Relaxed structures: In0.625Ga0.375Sb/In0.5625Al0.375Ga0.0625Sb on In0.25Al0.75Sb(001)

Each layer is strained to the substrate's lattice, and an alloy is one quasirandom cell.

Bulk In0.5625Al0.375Ga0.0625Sb, strained in its (001) plane (6 Al, 1 Ga, 9 In and 16 Sb atoms), relaxed in r2SCAN+rVV10:
32
Lattice="8.8459 0 0 0 8.8459 0 0 0 12.9269" pbc="T T T"
Al 4.444 0.051 0.791
In 8.822 0.056 0.788
In 4.445 4.362 0.789
In 8.818 4.358 0.788
Sb 2.303 0.016 2.344
Sb 6.541 0.104 2.437
Sb 2.208 4.422 2.445
Sb 6.632 4.317 2.537
In 2.237 2.185 4.083
Ga 6.601 2.179 4.088
In 2.248 6.675 4.089
In 6.603 6.663 4.084
Sb 8.754 2.117 5.629
Sb 4.508 2.208 5.722
Sb 0.001 6.73 5.753
Sb 4.426 6.632 5.852
Al 4.438 0.041 7.289
Al 8.83 0.046 7.288
Al 4.44 4.377 7.291
In 8.834 4.382 7.289
Sb 2.212 0.1 8.787
Sb 6.633 0.086 8.811
Sb 2.308 4.332 8.884
Sb 6.541 4.341 8.908
Al 2.242 2.183 10.454
Al 6.605 2.182 10.456
In 2.248 6.668 10.457
In 6.604 6.666 10.458
Sb -0.001 2.208 11.915
Sb 4.425 2.112 12.018
Sb 8.837 6.63 12.103
Sb 4.439 6.723 12.205

A superlattice of the two layers (7 Al, 9 Ga, 32 In and 48 Sb atoms), relaxed in r2SCAN:
96
Lattice="8.8459 0 0 0 8.8459 0 0 0 38.8549" pbc="T T T"
Ga 4.441 4.403 0.801
In 8.843 4.408 0.804
In 4.433 0.015 0.86
In 8.833 0.022 0.855
Sb 2.322 4.396 2.381
Sb 6.537 4.423 2.386
Sb 2.209 0.016 2.534
Sb 6.635 8.844 2.543
In 6.597 2.263 4.138
In 2.256 6.581 4.139
In 6.598 6.581 4.14
In 2.256 2.257 4.181
Sb 8.826 2.319 5.793
Sb 8.837 6.524 5.78
Sb 4.452 2.212 5.908
Sb 4.44 6.63 5.894
Ga 4.453 4.425 7.371
Ga 8.803 4.425 7.362
Ga 4.464 8.841 7.379
In 8.805 8.841 7.357
Sb 2.204 4.422 8.76
Sb 2.309 -0.001 8.869
Sb 6.627 4.424 8.92
Sb 6.536 8.843 9.028
Ga 6.597 2.249 10.475
In 2.244 2.252 10.488
In 2.244 6.592 10.488
Ga 6.597 6.596 10.474
Sb 8.749 2.223 12.003
Sb 8.747 6.622 11.999
Sb 4.517 2.32 12.111
Sb 4.518 6.525 12.106
Ga 4.468 4.426 13.704
In 8.817 4.426 13.713
In 4.459 8.843 13.671
In 8.806 8.843 13.672
Sb 2.323 4.436 15.256
Sb 6.535 4.423 15.329
Sb 2.211 8.832 15.311
Sb 6.632 8.845 15.387
In 2.254 2.223 16.967
In 6.597 2.225 17.032
In 2.255 6.622 17.016
In 6.598 6.62 17.034
Sb 0.018 2.24 18.631
Sb 4.408 2.137 18.743
Sb 8.843 6.607 18.662
Sb 4.434 6.71 18.775
Al 4.44 0.016 20.323
In 8.827 0.015 20.308
In 4.436 4.41 20.362
In 8.824 4.41 20.363
Sb 2.301 8.835 21.868
Sb 6.544 0.084 21.951
Sb 2.207 4.442 22.007
Sb 6.63 4.339 22.083
In 2.239 2.172 23.587
Ga 6.603 2.173 23.588
In 2.246 6.684 23.641
In 6.604 6.674 23.623
Sb 8.755 2.111 25.123
Sb 4.511 2.203 25.218
Sb 8.843 6.73 25.28
Sb 4.43 6.635 25.377
Al 4.439 0.045 26.784
Al 8.829 0.05 26.784
Al 4.441 4.37 26.785
In 8.833 4.37 26.784
Sb 2.212 0.104 28.261
Sb 6.633 0.093 28.287
Sb 2.308 4.33 28.367
Sb 6.54 4.338 28.392
Al 2.241 2.179 29.918
Al 6.607 2.178 29.923
In 2.248 6.675 29.921
In 6.604 6.674 29.92
Sb 0 2.192 31.363
Sb 4.425 2.102 31.461
Sb 8.837 6.643 31.558
Sb 4.439 6.738 31.657
In 4.443 4.361 33.123
In 8.817 4.353 33.128
Al 4.444 0.061 33.169
In 8.822 0.059 33.179
Sb 2.308 0.031 34.721
Sb 6.535 0.117 34.816
Sb 2.209 4.404 34.76
Sb 6.627 4.311 34.852
In 2.241 2.21 36.445
Ga 6.595 2.211 36.443
In 2.253 6.646 36.394
In 6.602 6.642 36.399
Sb 8.75 2.191 37.966
Sb 0.008 6.661 38.028
Sb 4.509 2.284 38.075
Sb 4.424 6.556 38.138
